Li5TlO4 (P2/m)

This crystal was modelled from Li5InO4 (P2/m; itself a constructed crystal) by replacing In by Tl.

Method
Structure relaxed by HSE06 in the program VASP. Also run on that structure: G0W0@r2SCAN (VASP). Relaxed separately: r2SCAN (VASP).

Computing times, on virtual CPUs of a shared AMD EPYC server
Method | k-points | One run
HSE06 (VASP) | 3×5×3 | 4.5 min on 12 CPUs
r2SCAN (VASP) | 5×9×5 | 3.7 min on 1 CPU
TPSS (VASP) | 5×9×5 | 3.2 min on 2 CPUs
DD-r2SCANH (VASP) | 3×5×3 | 5.1 min on 8 CPUs
G0W0@r2SCAN (VASP) | 3×5×3 | 9.6 min on 16 CPUs
evGW0@r2SCAN (VASP) | 2×4×2 | 12 min on 16 CPUs
G0W0+BSE (VASP) | 5×9×5 | 18 min on 16 CPUs
One run is the wall time to compute the 10-atom cell from scratch, at fixed geometry with those k-points, plus any analysis of its bands, orbitals and charges, which differs between methods. One run of DD-r2SCANH (VASP) leaves out the run for its permittivity. Semilocal runs correct the energies, forces and stresses of HSE06 (VASP) for a coarse k-mesh, and a single run's time leaves them out. The time of a method with +BSE in its name includes its semilocal bands and screening, but not the run whose gap it borrows.

A machine-learned potential finds that this structure, once disturbed, distorts and gains at least 8 meV per atom. The G0W0@r2SCAN gap is rough, as its basis and k-mesh aren't fully converged. Spin-orbit coupling is left out of the properties listed below, though the crystal holds Tl. The HSE06 k-mesh is coarse, which can put its gap about 0.05 eV off.

Structure
The crystal is monoclinic (P2/m). Its primitive cell in extended XYZ format, in Å:
10
Lattice="5.328 0 -0.0809 0 3.341 0 -0.2905 0 5.4196" pbc="T T T"
Li 0 0 0
Li 1.855 0 3.644
Li 3.183 0 1.694
Li 1.825 1.67 0.796
Li 3.213 1.67 4.542
O 1.21 0 1.695
O 3.828 0 3.644
O 1.2 1.67 4.385
O 3.838 1.67 0.953
Tl -0.145 1.67 2.71

Properties
Property | HSE06 | G0W0@r2SCAN | r2SCAN
Band gap (eV) | 3.33 | 3.76 | 2.35
Formation energy (eV/atom) | −1.610 | n/a | −1.755
Volume per atom (Å³) | 9.64 | n/a | 9.64
Harmonic-mean electron mass (m_e) | n/a | n/a | 0.521

In HSE06 the gap is indirect; the conduction edge is mainly Tl s and O p. The self-consistent evGW0@r2SCAN in the program VASP gives a band gap of 4.01 eV. MS-PBEl in the program VASP has no result, as its relaxation didn't settle in 14 steps. Excitons were added by the Bethe-Salpeter equation (G0W0+BSE, in VASP), on r2SCAN bands moved rigidly to the gap of G0W0@r2SCAN. The equation's k-mesh and limited bands can put its refractive index 5% off, or 10% near the absorption edge. Too narrow a borrowed gap puts the excitons too low by as much, and an index too high. In G0W0+BSE, the mean refractive index at 589 nm is 2.03.

Stability
At 0 K, PBEsol in the program VASP finds no imaginary vibration at the zone centre, though the machine-learned potential SevenNet-l3i5 finds it unstable, with imaginary vibration in a supercell of 40 atoms (down to 144i cm⁻¹).